Relaxed structures from a DFT study of an adlayer of chd on Ru(0001)

They can include metastable forms and reference structures, such as a clean host or a free molecule. Learned potentials proposed many of the starting structures, and made any amorphous part.

A slab (C30H40Ru100), relaxed in rev-vdW-DF2 with the first 50 atoms held:
170
Lattice="13.5531 0 0 -6.7765 11.7373 0 0 0 25" pbc="T T F"
Ru 0 1.565 6
Ru 2.711 1.565 6
Ru 5.421 1.565 6
Ru 8.132 1.565 6
Ru 10.842 1.565 6
Ru -1.355 3.912 6
Ru 1.355 3.912 6
Ru 4.066 3.912 6
Ru 6.777 3.912 6
Ru 9.487 3.912 6
Ru -2.711 6.26 6
Ru 0 6.26 6
Ru 2.711 6.26 6
Ru 5.421 6.26 6
Ru 8.132 6.26 6
Ru -4.066 8.607 6
Ru -1.355 8.607 6
Ru 1.355 8.607 6
Ru 4.066 8.607 6
Ru 6.776 8.607 6
Ru -5.421 10.955 6
Ru -2.711 10.955 6
Ru 0 10.955 6
Ru 2.711 10.955 6
Ru 5.421 10.955 6
Ru 1.355 0.782 8.138
Ru 4.066 0.782 8.138
Ru 6.777 0.782 8.138
Ru 9.487 0.782 8.138
Ru 12.198 0.782 8.138
Ru 0 3.13 8.138
Ru 2.711 3.13 8.138
Ru 5.421 3.13 8.138
Ru 8.132 3.13 8.138
Ru 10.843 3.13 8.138
Ru -1.355 5.477 8.138
Ru 1.355 5.477 8.138
Ru 4.066 5.477 8.138
Ru 6.777 5.477 8.138
Ru 9.487 5.477 8.138
Ru -2.711 7.825 8.138
Ru 0 7.825 8.138
Ru 2.711 7.825 8.138
Ru 5.421 7.825 8.138
Ru 8.132 7.825 8.138
Ru -4.066 10.172 8.138
Ru -1.355 10.172 8.138
Ru 1.355 10.172 8.138
Ru 4.066 10.172 8.138
Ru 6.777 10.172 8.138
Ru 9.483 3.916 10.247
Ru 0.007 1.564 10.265
Ru 2.71 1.57 10.282
Ru 5.407 1.563 10.285
Ru 8.117 1.564 10.274
Ru 10.853 1.561 10.277
Ru -1.361 3.917 10.26
Ru 1.363 3.921 10.253
Ru 4.067 3.905 10.259
Ru 6.771 3.918 10.258
Ru 2.73 6.249 10.289
Ru -2.712 6.256 10.271
Ru 0.002 6.265 10.276
Ru 5.409 6.258 10.276
Ru 8.14 6.27 10.28
Ru -4.059 8.61 10.255
Ru -1.363 8.622 10.288
Ru 1.364 8.611 10.264
Ru 4.064 8.616 10.259
Ru 6.775 8.614 10.27
Ru -5.406 10.948 10.291
Ru -2.725 10.95 10.272
Ru -0.001 10.95 10.261
Ru 2.707 10.953 10.263
Ru 5.409 10.957 10.286
Ru 1.345 0.814 12.312
Ru 4.035 0.777 12.315
Ru 9.454 0.826 12.306
Ru -0.004 3.11 12.303
Ru 5.447 3.169 12.33
Ru 8.116 3.154 12.301
Ru 1.358 5.498 12.324
Ru 6.798 5.522 12.297
Ru -2.677 7.823 12.341
Ru 0.01 7.802 12.311
Ru 2.72 7.838 12.317
Ru 5.423 7.812 12.31
Ru 8.121 7.822 12.309
Ru 6.787 10.181 12.343
Ru 6.764 0.832 12.386
Ru 12.195 0.78 12.395
Ru 10.835 3.156 12.352
Ru -1.337 5.451 12.356
Ru 9.469 5.503 12.406
Ru 1.365 10.148 12.391
Ru 4.095 10.143 12.409
Ru -1.294 10.158 12.375
Ru 2.679 3.113 12.508
Ru 4.125 5.5 12.461
Ru -4.095 10.166 12.541
H 7.078 10.369 14.206
H 3.487 10.521 14.202
H 1.2 5.65 14.265
C -5.48 9.789 14.272
H 8.983 0.9 14.434
C 11.009 3.744 14.422
C 4.561 4.261 14.353
C -1.41 4.71 14.413
H -2.688 7.495 14.417
C -0.575 10.267 14.417
C 4.599 10.679 14.449
C -0.942 11.671 14.412
C 11.748 0.365 14.508
C 3.528 3.235 14.524
H 5.612 3.948 14.511
C 9.695 4.347 14.474
C 0.888 10.005 14.537
H 4.783 0.192 14.597
C 6.808 0.987 14.555
H 10.858 0.996 14.641
C 2.157 3.626 14.621
H -0.477 4.168 14.64
C 4.249 5.65 14.619
C 9.518 5.761 14.588
H 2.105 0.018 14.707
H 8.835 3.695 14.696
H 7.139 7.83 14.734
C -4.406 10.686 14.658
H 1.074 8.954 14.818
H 6.385 1.949 14.864
H 3.843 2.257 14.903
H 8.518 6.077 14.894
H 5.104 6.276 14.904
H -1.24 9.582 14.95
H 11.127 2.811 14.987
H 1.472 2.866 15.011
C 1.812 5.053 15.022
C -2.908 6.628 15.115
C 7.828 8.594 15.114
H 0.243 0.385 15.237
C 8.159 0.667 15.166
C -1.613 5.869 15.389
C 3.006 5.912 15.434
H -0.758 6.566 15.371
H 2.729 6.98 15.386
H 4.768 8.741 15.466
H -2.883 9.421 15.509
C 12.797 0.721 15.554
C 4.966 9.814 15.559
C 1.492 10.945 15.582
H -0.687 1.816 15.664
C -3.557 10.223 15.832
H 2.528 10.688 15.844
H 1.085 5.016 15.854
H 8.362 1.342 16.019
H -3.25 7.139 16.032
H -2.935 11.043 16.221
H -1.672 5.449 16.417
C 8.264 8.541 16.385
H 3.242 5.694 16.497
H 0.905 10.814 16.517
C 5.429 10.325 16.723
C 12.468 0.056 16.9
C -4.426 9.629 16.949
H 7.955 7.713 17.032
H 11.578 0.539 17.354
H -5.063 10.408 17.416
H 13.291 0.218 17.617
H 5.606 9.659 17.572
H -3.78 9.242 17.755

A slab (C30H40Ru100), relaxed in rev-vdW-DF2 with the first 50 atoms held:
170
Lattice="13.5531 0 0 -6.7765 11.7373 0 0 0 25" pbc="T T F"
Ru 0 1.565 6
Ru 2.711 1.565 6
Ru 5.421 1.565 6
Ru 8.132 1.565 6
Ru 10.842 1.565 6
Ru -1.355 3.912 6
Ru 1.355 3.912 6
Ru 4.066 3.912 6
Ru 6.777 3.912 6
Ru 9.487 3.912 6
Ru -2.711 6.26 6
Ru 0 6.26 6
Ru 2.711 6.26 6
Ru 5.421 6.26 6
Ru 8.132 6.26 6
Ru -4.066 8.607 6
Ru -1.355 8.607 6
Ru 1.355 8.607 6
Ru 4.066 8.607 6
Ru 6.776 8.607 6
Ru -5.421 10.955 6
Ru -2.711 10.955 6
Ru 0 10.955 6
Ru 2.711 10.955 6
Ru 5.421 10.955 6
Ru 1.355 0.782 8.138
Ru 4.066 0.782 8.138
Ru 6.777 0.782 8.138
Ru 9.487 0.782 8.138
Ru 12.198 0.782 8.138
Ru 0 3.13 8.138
Ru 2.711 3.13 8.138
Ru 5.421 3.13 8.138
Ru 8.132 3.13 8.138
Ru 10.843 3.13 8.138
Ru -1.355 5.477 8.138
Ru 1.355 5.477 8.138
Ru 4.066 5.477 8.138
Ru 6.777 5.477 8.138
Ru 9.487 5.477 8.138
Ru -2.711 7.825 8.138
Ru 0 7.825 8.138
Ru 2.711 7.825 8.138
Ru 5.421 7.825 8.138
Ru 8.132 7.825 8.138
Ru -4.066 10.172 8.138
Ru -1.355 10.172 8.138
Ru 1.355 10.172 8.138
Ru 4.066 10.172 8.138
Ru 6.777 10.172 8.138
Ru 8.121 1.566 10.246
Ru 9.475 3.916 10.247
Ru 0.016 1.555 10.257
Ru 2.715 1.566 10.278
Ru 5.417 1.56 10.291
Ru 10.848 1.561 10.266
Ru -1.364 3.917 10.254
Ru 1.364 3.915 10.253
Ru 4.067 3.903 10.255
Ru 6.77 3.914 10.257
Ru 2.727 6.248 10.29
Ru -2.714 6.253 10.266
Ru 0.004 6.266 10.271
Ru 5.41 6.26 10.278
Ru 8.138 6.273 10.287
Ru -4.068 8.608 10.261
Ru -1.365 8.607 10.28
Ru 1.361 8.618 10.277
Ru 4.057 8.596 10.255
Ru 6.779 8.635 10.297
Ru -5.418 10.939 10.278
Ru -2.718 10.947 10.281
Ru -0.008 10.951 10.269
Ru 2.68 10.951 10.284
Ru 5.435 10.95 10.283
Ru 1.346 0.807 12.313
Ru 4.034 0.777 12.309
Ru 9.458 0.816 12.295
Ru -0.006 3.109 12.295
Ru 8.103 3.147 12.293
Ru 10.835 3.142 12.335
Ru 5.444 3.175 12.327
Ru 1.361 5.489 12.318
Ru 6.8 5.516 12.299
Ru -2.669 7.805 12.331
Ru 0.01 7.779 12.312
Ru 2.706 7.821 12.325
Ru 5.42 7.802 12.318
Ru 8.123 7.823 12.326
Ru -1.373 10.118 12.343
Ru 4.064 10.142 12.324
Ru 12.207 0.801 12.36
Ru -1.332 5.441 12.353
Ru 9.476 5.49 12.409
Ru 6.748 0.858 12.466
Ru 2.679 3.099 12.507
Ru 4.12 5.5 12.46
Ru -4.056 10.155 12.517
Ru 1.345 10.151 12.467
Ru 6.703 10.189 12.5
H 3.972 10.338 14.108
H 9.375 1.027 14.298
C 4.594 4.249 14.342
H 1.218 5.577 14.278
H 7.413 10.405 14.339
C -0.095 10.507 14.276
C 5.125 10.575 14.275
C 6.237 0.155 14.447
C 12.056 0.312 14.441
C 11.046 3.631 14.408
C -1.357 4.579 14.373
H -0.875 9.713 14.378
C -5.195 9.794 14.368
C 3.577 3.207 14.513
H 5.649 3.953 14.506
C 9.743 4.255 14.47
H -2.597 7.373 14.477
C 7.196 1.199 14.616
C 2.201 3.574 14.627
H -0.423 4.016 14.567
C 4.259 5.635 14.614
C 9.594 5.669 14.601
H 5.192 0.326 14.719
H 11.101 0.762 14.75
H 8.872 3.62 14.684
C 1.245 10.135 14.669
C -4.049 10.62 14.678
H 7.378 7.859 14.832
H -4.248 11.697 14.784
H 3.911 2.231 14.88
H 8.601 6 14.918
H 5.107 6.269 14.901
H 6.807 2.152 14.988
H 11.162 2.688 14.955
H 1.538 2.801 15.025
C 1.836 4.993 15.037
H 1.378 9.089 14.971
H 0.574 0.477 15.094
C 8.59 0.84 15.092
C -2.812 6.495 15.15
C 8.126 8.582 15.18
H -0.662 6.412 15.35
H -2.497 9.257 15.339
C -1.519 5.719 15.377
C 3.019 5.868 15.444
H 2.726 6.933 15.406
H 5.158 8.685 15.416
C 13.114 0.726 15.453
C 5.368 9.759 15.479
H -0.451 1.821 15.582
C 1.927 11.137 15.579
C -3.113 10.072 15.746
H 2.977 10.872 15.768
H 8.905 1.537 15.891
H 1.114 4.942 15.872
H -3.13 6.965 16.095
H -2.428 10.852 16.109
H -1.552 5.278 16.398
C 8.658 8.47 16.409
H 3.269 5.647 16.503
C 5.769 10.308 16.644
H 1.421 11.077 16.566
C 12.866 0.03 16.803
C -3.916 9.487 16.919
H 8.36 7.643 17.061
H 12.031 0.531 17.335
H 0.191 0.154 17.463
H 5.884 9.665 17.522
H -4.455 10.291 17.461
H -3.227 9.035 17.653

A slab (C42H56Ru100), relaxed in rev-vdW-DF2 with the first 50 atoms held:
198
Lattice="13.5531 0 0 -6.7765 11.7373 0 0 0 25" pbc="T T F"
Ru 0 1.565 6
Ru 2.711 1.565 6
Ru 5.421 1.565 6
Ru 8.132 1.565 6
Ru 10.842 1.565 6
Ru -1.355 3.912 6
Ru 1.355 3.912 6
Ru 4.066 3.912 6
Ru 6.777 3.912 6
Ru 9.487 3.912 6
Ru -2.711 6.26 6
Ru 0 6.26 6
Ru 2.711 6.26 6
Ru 5.421 6.26 6
Ru 8.132 6.26 6
Ru -4.066 8.607 6
Ru -1.355 8.607 6
Ru 1.355 8.607 6
Ru 4.066 8.607 6
Ru 6.776 8.607 6
Ru -5.421 10.955 6
Ru -2.711 10.955 6
Ru 0 10.955 6
Ru 2.711 10.955 6
Ru 5.421 10.955 6
Ru 1.355 0.782 8.138
Ru 4.066 0.782 8.138
Ru 6.777 0.782 8.138
Ru 9.487 0.782 8.138
Ru 12.198 0.782 8.138
Ru 0 3.13 8.138
Ru 2.711 3.13 8.138
Ru 5.421 3.13 8.138
Ru 8.132 3.13 8.138
Ru 10.843 3.13 8.138
Ru -1.355 5.477 8.138
Ru 1.355 5.477 8.138
Ru 4.066 5.477 8.138
Ru 6.777 5.477 8.138
Ru 9.487 5.477 8.138
Ru -2.711 7.825 8.138
Ru 0 7.825 8.138
Ru 2.711 7.825 8.138
Ru 5.421 7.825 8.138
Ru 8.132 7.825 8.138
Ru -4.066 10.172 8.138
Ru -1.355 10.172 8.138
Ru 1.355 10.172 8.138
Ru 4.066 10.172 8.138
Ru 6.777 10.172 8.138
Ru -1.349 3.911 10.247
Ru 6.783 3.912 10.246
Ru 2.712 6.254 10.248
Ru -0.012 1.559 10.277
Ru 2.715 1.58 10.254
Ru 5.409 1.551 10.282
Ru 8.131 1.571 10.261
Ru 10.861 1.563 10.287
Ru 1.362 3.92 10.289
Ru 4.051 3.912 10.267
Ru 9.492 3.901 10.275
Ru 0.014 6.246 10.271
Ru 5.447 6.248 10.283
Ru -2.708 6.26 10.261
Ru 8.112 6.259 10.263
Ru -4.065 8.602 10.264
Ru -1.359 8.606 10.256
Ru 1.353 8.617 10.254
Ru 4.045 8.636 10.282
Ru 6.773 8.612 10.255
Ru 0.018 10.939 10.277
Ru 2.703 10.946 10.263
Ru -5.423 10.951 10.271
Ru -2.708 10.979 10.291
Ru 5.411 10.957 10.271
Ru 1.375 0.784 12.333
Ru 6.799 0.783 12.319
Ru 9.495 0.764 12.293
Ru -0.019 3.147 12.313
Ru 5.422 3.135 12.327
Ru 8.133 3.127 12.296
Ru -1.343 5.447 12.304
Ru 4.035 5.504 12.292
Ru 9.504 5.494 12.326
Ru -0.055 7.797 12.288
Ru 2.681 7.812 12.332
Ru 5.379 7.831 12.311
Ru 8.155 7.857 12.347
Ru -4.058 10.144 12.308
Ru -1.379 10.13 12.33
Ru 12.2 0.822 12.411
Ru 10.842 3.124 12.384
Ru 2.717 3.151 12.355
Ru -2.726 7.741 12.367
Ru 4.082 10.112 12.413
Ru 6.757 10.218 12.379
Ru 4.066 0.806 12.472
Ru 1.378 5.471 12.526
Ru 6.752 5.467 12.478
Ru 1.282 10.207 12.548
H 6.736 0.561 14.142
H 1.723 0.798 14.212
C 2.717 1.391 14.225
H 5.311 3.467 14.202
C 6.28 4.103 14.216
H 9.382 5.759 14.158
C -3.658 6.816 14.201
H -0.098 6.989 14.242
H 2.113 7.771 14.162
H -1.208 10.345 14.207
H 9.666 1.947 14.341
H 4.883 5.73 14.313
C 2.068 6.633 14.315
H 5.07 8.134 14.274
C 4.96 9.273 14.299
C -0.074 10.139 14.306
C 0.682 11.386 14.307
C 10.664 2.438 14.44
C 0.686 6.195 14.415
C 8.835 7.834 14.41
H 7.101 9.161 14.366
C 11.774 1.445 14.451
C 5.945 5.477 14.502
C 6.286 9.884 14.522
C 3.811 0.514 14.609
H -3.241 9.366 14.575
H -0.187 2.873 14.698
H 1.844 3.406 14.698
H 8.343 3.823 14.703
H 11.462 0.46 14.838
H -3.266 11.219 14.785
H 7.969 7.421 14.946
H 7.354 2.391 15.002
C 2.542 2.629 15.031
C 7.365 3.485 15.082
H 0.228 1.233 15.222
C -0.58 1.966 15.215
H -1.985 5.825 15.193
C -4.122 9.017 15.157
H 3.535 10.64 15.166
H 5.418 1.805 15.277
C -2.674 6.661 15.284
H 3.035 8.976 15.278
H -4.818 9.855 15.256
H 3.328 5.206 15.374
H 1.055 8.664 15.408
C 3.913 9.625 15.357
C 8.195 0.002 15.544
H 8.91 0.826 15.526
C 2.977 6.243 15.477
H 3.863 6.891 15.494
H -0.694 8.475 15.539
C 0.114 9.218 15.503
C 10.63 3.397 15.561
H 9.864 4.171 15.568
H -0.568 4.76 15.553
C 0.313 5.398 15.598
C 4.759 1.025 15.677
C 6.439 6.102 15.73
C 6.517 10.605 15.774
H 6.231 7.164 15.895
H -6.111 11.176 15.886
H 5.403 0.214 16.037
C 3.067 2.715 16.274
C -2.678 7.42 16.398
C -3.602 8.595 16.54
C -0.948 2.364 16.648
C 11.468 3.336 16.616
C 7.256 3.904 16.558
C 7.024 5.378 16.705
C 1.146 11.142 16.72
C 3.959 1.646 16.827
C 0.99 5.52 16.755
C 2.242 6.343 16.822
C 4.48 9.611 16.783
C 0.194 9.988 16.829
H 2.802 3.566 16.907
C 5.726 10.441 16.856
H 6.425 3.352 17.041
H -3.08 9.444 17.021
H 8.169 3.59 17.09
H 2.011 7.4 17.065
H 4.689 8.572 17.112
H -0.807 10.34 17.15
H 12.336 1.456 17.222
H -0.068 2.798 17.155
H -1.969 7.198 17.203
H -4.454 8.352 17.207
H 3.352 0.871 17.341
H -2.206 4.05 17.439
H 3.711 9.995 17.476
H 4.637 2.056 17.595
H 0.645 4.989 17.647
H 7.31 5.86 17.644
H 2.908 5.988 17.627
H 0.522 9.297 17.626
H 1.644 11.5 17.626
H 6.014 10.88 17.816

A slab (C42H56Ru100), relaxed in rev-vdW-DF2 with the first 50 atoms held:
198
Lattice="13.5531 0 0 -6.7765 11.7373 0 0 0 25" pbc="T T F"
Ru 0 1.565 6
Ru 2.711 1.565 6
Ru 5.421 1.565 6
Ru 8.132 1.565 6
Ru 10.842 1.565 6
Ru -1.355 3.912 6
Ru 1.355 3.912 6
Ru 4.066 3.912 6
Ru 6.777 3.912 6
Ru 9.487 3.912 6
Ru -2.711 6.26 6
Ru 0 6.26 6
Ru 2.711 6.26 6
Ru 5.421 6.26 6
Ru 8.132 6.26 6
Ru -4.066 8.607 6
Ru -1.355 8.607 6
Ru 1.355 8.607 6
Ru 4.066 8.607 6
Ru 6.776 8.607 6
Ru -5.421 10.955 6
Ru -2.711 10.955 6
Ru 0 10.955 6
Ru 2.711 10.955 6
Ru 5.421 10.955 6
Ru 1.355 0.782 8.138
Ru 4.066 0.782 8.138
Ru 6.777 0.782 8.138
Ru 9.487 0.782 8.138
Ru 12.198 0.782 8.138
Ru 0 3.13 8.138
Ru 2.711 3.13 8.138
Ru 5.421 3.13 8.138
Ru 8.132 3.13 8.138
Ru 10.843 3.13 8.138
Ru -1.355 5.477 8.138
Ru 1.355 5.477 8.138
Ru 4.066 5.477 8.138
Ru 6.777 5.477 8.138
Ru 9.487 5.477 8.138
Ru -2.711 7.825 8.138
Ru 0 7.825 8.138
Ru 2.711 7.825 8.138
Ru 5.421 7.825 8.138
Ru 8.132 7.825 8.138
Ru -4.066 10.172 8.138
Ru -1.355 10.172 8.138
Ru 1.355 10.172 8.138
Ru 4.066 10.172 8.138
Ru 6.777 10.172 8.138
Ru 8.137 1.558 10.247
Ru 4.071 3.906 10.24
Ru -2.708 10.969 10.248
Ru 0 1.569 10.261
Ru 2.71 1.575 10.288
Ru 5.414 1.569 10.274
Ru 10.852 1.552 10.277
Ru -1.339 3.905 10.254
Ru 1.369 3.899 10.284
Ru 6.8 3.904 10.287
Ru 9.479 3.909 10.282
Ru -2.708 6.268 10.257
Ru -0.009 6.253 10.27
Ru 2.702 6.262 10.25
Ru 5.409 6.27 10.274
Ru 8.122 6.27 10.27
Ru -4.083 8.603 10.279
Ru -1.36 8.628 10.292
Ru 1.365 8.592 10.273
Ru 4.058 8.596 10.269
Ru 6.762 8.595 10.264
Ru -5.435 10.944 10.271
Ru -0.009 10.951 10.291
Ru 2.72 10.959 10.262
Ru 5.426 10.96 10.284
Ru 1.347 0.803 12.301
Ru 4.083 0.801 12.346
Ru 6.784 0.81 12.344
Ru 9.494 0.779 12.303
Ru 0.008 3.121 12.32
Ru 10.867 3.105 12.327
Ru 5.384 3.158 12.296
Ru 1.301 5.464 12.293
Ru 4.042 5.47 12.331
Ru 6.763 5.496 12.328
Ru 9.492 5.497 12.306
Ru -2.707 7.809 12.308
Ru -0.026 7.794 12.332
Ru 5.384 7.794 12.332
Ru -4.054 10.182 12.318
Ru 1.373 10.171 12.318
Ru 4.037 10.158 12.288
Ru 6.781 10.187 12.346
Ru 12.243 0.74 12.511
Ru 2.745 3.118 12.538
Ru 8.142 3.108 12.479
Ru -1.395 5.456 12.47
Ru 8.077 7.848 12.469
Ru 2.655 7.858 12.526
Ru -1.367 10.197 12.466
H 10.822 3.386 14.166
C -1.934 4.25 14.208
H 3.527 5.423 14.159
H 0.218 7.944 14.226
H 1.404 9.89 14.165
H 6.205 10.133 14.232
H -3.743 10.236 14.18
C -2.706 10.751 14.208
H 6.62 1.372 14.323
C 7.669 1.808 14.307
C 3.565 4.275 14.294
H 9.849 5.401 14.271
C -2.577 5.546 14.309
H 7.036 5.798 14.326
C 6.944 6.925 14.3
C 1.346 7.732 14.306
C 2.11 8.976 14.314
C 6.358 11.27 14.29
H 1.391 4.451 14.362
H 6.741 3.742 14.491
H 4.199 11.38 14.465
C 11.903 0.216 14.616
C 7.692 3.226 14.6
C 2.237 3.754 14.553
H 9.078 6.91 14.583
C 8.21 7.562 14.631
C -1.692 9.776 14.566
H 3.363 1.08 14.718
H 9.682 1.213 14.718
H -2.079 8.757 14.677
H 1.255 0.823 14.776
H 5.414 8.398 14.86
C 3.988 0.239 15.043
H -0.318 3.031 15.003
H 4.894 6.731 15.021
H -5.244 10.834 15.043
H 1.726 11.662 15.008
C 8.673 1.001 15.112
C -5.99 11.625 15.144
H 4.998 2.908 15.207
C -0.949 3.889 15.225
H 5.46 4.627 15.247
H -1.236 6.975 15.212
C 5.761 7.391 15.156
C 4.617 3.934 15.346
H 0.001 10.912 15.265
H 2.529 6.271 15.364
H 0.79 6.02 15.521
C -2.156 6.438 15.479
C 1.571 6.792 15.484
C 2.894 9.284 15.533
H 3.629 10.089 15.51
C 8.467 3.721 15.74
H -2.92 7.199 15.694
C -0.716 10.177 15.654
C 11.879 1.081 15.799
C 2.019 3.029 15.815
C 8.295 8.425 15.814
H 11.066 1.797 15.919
H 1.118 2.431 15.935
H 8.581 4.804 15.857
H -4.353 9.024 15.96
H -0.141 9.308 15.998
C 4.523 0.264 16.283
C -0.92 4.494 16.426
C 0.419 0.06 16.623
C 8.65 1.411 16.592
C 6.17 7.463 16.637
C 8.882 2.889 16.716
C -1.86 5.621 16.744
C 2.645 8.672 16.706
C 12.805 0.982 16.77
C 4.061 4.032 16.773
C 1.672 7.537 16.823
C 7.388 8.321 16.805
C -1.456 10.848 16.816
H 4.342 1.131 16.923
C 2.818 3.206 16.883
H 7.666 1.146 17.032
H 3.851 5.09 17.034
H 6.367 6.441 17.023
H 6.953 10.804 17.045
H 1.298 0.424 17.181
H 9.403 0.834 17.152
H -0.213 4.155 17.189
H -2.799 5.223 17.176
H 0.683 7.901 17.166
H 5.325 7.855 17.226
H -2.126 10.123 17.325
H 4.832 3.695 17.487
H -1.429 6.286 17.512
H 9.357 3.283 17.62
H 2.004 6.826 17.602
H 3.18 9.001 17.603
H -0.738 11.186 17.582
H -0.834 1.604 17.666
H 2.559 2.744 17.841
H 7.548 8.832 17.758

A slab (C42H56Ru100), relaxed in rev-vdW-DF2 with the first 50 atoms held:
198
Lattice="13.5531 0 0 -6.7765 11.7373 0 0 0 25" pbc="T T F"
Ru 0 1.565 6
Ru 2.711 1.565 6
Ru 5.421 1.565 6
Ru 8.132 1.565 6
Ru 10.842 1.565 6
Ru -1.355 3.912 6
Ru 1.355 3.912 6
Ru 4.066 3.912 6
Ru 6.777 3.912 6
Ru 9.487 3.912 6
Ru -2.711 6.26 6
Ru 0 6.26 6
Ru 2.711 6.26 6
Ru 5.421 6.26 6
Ru 8.132 6.26 6
Ru -4.066 8.607 6
Ru -1.355 8.607 6
Ru 1.355 8.607 6
Ru 4.066 8.607 6
Ru 6.776 8.607 6
Ru -5.421 10.955 6
Ru -2.711 10.955 6
Ru 0 10.955 6
Ru 2.711 10.955 6
Ru 5.421 10.955 6
Ru 1.355 0.782 8.138
Ru 4.066 0.782 8.138
Ru 6.777 0.782 8.138
Ru 9.487 0.782 8.138
Ru 12.198 0.782 8.138
Ru 0 3.13 8.138
Ru 2.711 3.13 8.138
Ru 5.421 3.13 8.138
Ru 8.132 3.13 8.138
Ru 10.843 3.13 8.138
Ru -1.355 5.477 8.138
Ru 1.355 5.477 8.138
Ru 4.066 5.477 8.138
Ru 6.777 5.477 8.138
Ru 9.487 5.477 8.138
Ru -2.711 7.825 8.138
Ru 0 7.825 8.138
Ru 2.711 7.825 8.138
Ru 5.421 7.825 8.138
Ru 8.132 7.825 8.138
Ru -4.066 10.172 8.138
Ru -1.355 10.172 8.138
Ru 1.355 10.172 8.138
Ru 4.066 10.172 8.138
Ru 6.777 10.172 8.138
Ru -1.351 3.917 10.245
Ru 1.367 3.913 10.245
Ru -2.703 6.269 10.24
Ru -4.051 8.593 10.243
Ru 4.071 8.582 10.248
Ru -0.007 1.547 10.278
Ru 10.864 1.538 10.261
Ru 2.714 1.575 10.285
Ru 5.421 1.574 10.259
Ru 8.125 1.558 10.304
Ru 4.052 3.897 10.286
Ru 6.774 3.914 10.29
Ru 9.487 3.923 10.274
Ru 0.007 6.266 10.258
Ru 2.689 6.265 10.261
Ru 5.428 6.277 10.282
Ru 8.14 6.255 10.269
Ru -1.352 8.602 10.28
Ru 1.358 8.609 10.275
Ru 6.764 8.612 10.258
Ru -5.404 10.942 10.292
Ru 5.442 10.949 10.253
Ru -2.709 10.957 10.305
Ru 0.001 10.973 10.283
Ru 2.709 10.964 10.27
Ru 1.357 0.735 12.324
Ru 4.071 0.789 12.336
Ru 9.49 0.785 12.327
Ru -0.003 3.14 12.312
Ru 8.134 3.142 12.333
Ru 10.896 3.139 12.283
Ru -1.349 5.5 12.278
Ru 1.335 5.481 12.305
Ru 4.023 5.484 12.324
Ru 6.794 5.491 12.312
Ru -2.733 7.804 12.314
Ru 2.714 7.813 12.299
Ru 8.154 7.842 12.304
Ru -1.336 10.129 12.337
Ru 4.074 10.129 12.324
Ru 1.368 10.18 12.303
Ru 6.753 10.175 12.312
Ru 5.427 3.145 12.351
Ru 12.153 0.721 12.544
Ru 6.79 0.782 12.5
Ru 2.659 3.098 12.533
Ru 9.509 5.387 12.486
Ru 5.403 7.74 12.539
Ru 0.033 7.823 12.507
Ru -4.065 10.16 12.492
H 10.796 3.179 14.084
H 8.07 8.322 14.143
H 3.896 10.319 14.124
C 5.507 1.506 14.194
H 0.148 3.079 14.172
C 1.279 3.389 14.203
C 10.455 4.3 14.179
H 4.202 5.558 14.182
C 4.51 6.684 14.248
H 9.908 0.738 14.343
H 4.498 0.973 14.257
H 8.5 3.37 14.272
C 9.013 4.384 14.348
H 6.505 5.827 14.272
C -4.474 8.865 14.252
C -0.15 9.092 14.284
H -1.073 9.764 14.328
C 4.787 11.092 14.255
C 11.04 0.699 14.412
H 1.642 1.253 14.396
H 4.637 3.562 14.352
C 2.111 2.261 14.548
C 5.944 6.801 14.45
H -1.475 7.408 14.584
C -4.671 10.261 14.582
H -5.71 10.604 14.636
C 6.586 0.669 14.674
C 5.414 2.874 14.749
C -0.449 7.749 14.715
H 1.931 9.017 14.699
H 1.34 10.678 14.665
H 0.77 5.405 14.816
H -3.307 7.074 14.794
H -1.163 4.952 15.008
H 2.471 4.981 14.985
C 1.085 9.653 14.988
H -0.534 11.411 14.96
C 1.451 4.593 15.11
C -3.586 8.077 15.125
H 6.117 9.582 15.144
H 8.31 1.884 15.231
C -2.225 4.842 15.238
H 2.584 7.088 15.169
H 3.745 8.431 15.24
C 3.643 7.337 15.313
C 5.628 10.538 15.327
H -1.032 1.929 15.413
H 8.536 6.192 15.398
H -2.805 11.053 15.366
C 11.532 1.492 15.624
C 8.52 5.115 15.582
C 7.537 1.264 15.706
C 6.394 7.359 15.748
C -3.825 10.816 15.714
H 10.855 2.328 15.847
H 7.482 4.844 15.798
C 2.798 2.313 15.854
H 7.42 7.709 15.875
C 5.941 3.155 15.965
C 0.073 7.304 16.008
H 2.494 0.004 16.079
H 3.602 1.612 16.067
H 8.073 0.461 16.236
H -0.187 6.303 16.346
C -3.267 8.485 16.369
H 5.681 4.094 16.464
C -2.695 5.065 16.479
C 0.973 9.559 16.516
C 1.325 4.173 16.581
C 5.658 11.089 16.556
C 6.762 2.14 16.7
C 4.143 6.936 16.708
C 2.38 3.135 16.836
H 0.309 3.783 16.799
C 9.408 4.856 16.807
C 5.584 7.342 16.824
C 11.669 0.603 16.868
H 4.017 5.845 16.866
C 0.647 8.145 16.893
C -3.701 9.823 16.877
H 0.201 10.25 16.914
H -2.68 7.828 17.018
H 1.93 9.876 16.972
H 9.265 3.823 17.186
H 1.475 5.044 17.24
H 10.664 0.334 17.258
H 6.092 1.504 17.32
H -2.016 5.381 17.277
H 7.448 2.629 17.412
H -4.671 9.732 17.408
H 6.216 10.592 17.356
H 3.534 7.43 17.484
H 9.094 5.524 17.628
H -2.986 10.21 17.624
H 12.16 1.175 17.672
H 2.847 3.081 17.824
H 5.965 7.687 17.79
H 0.857 7.808 17.913
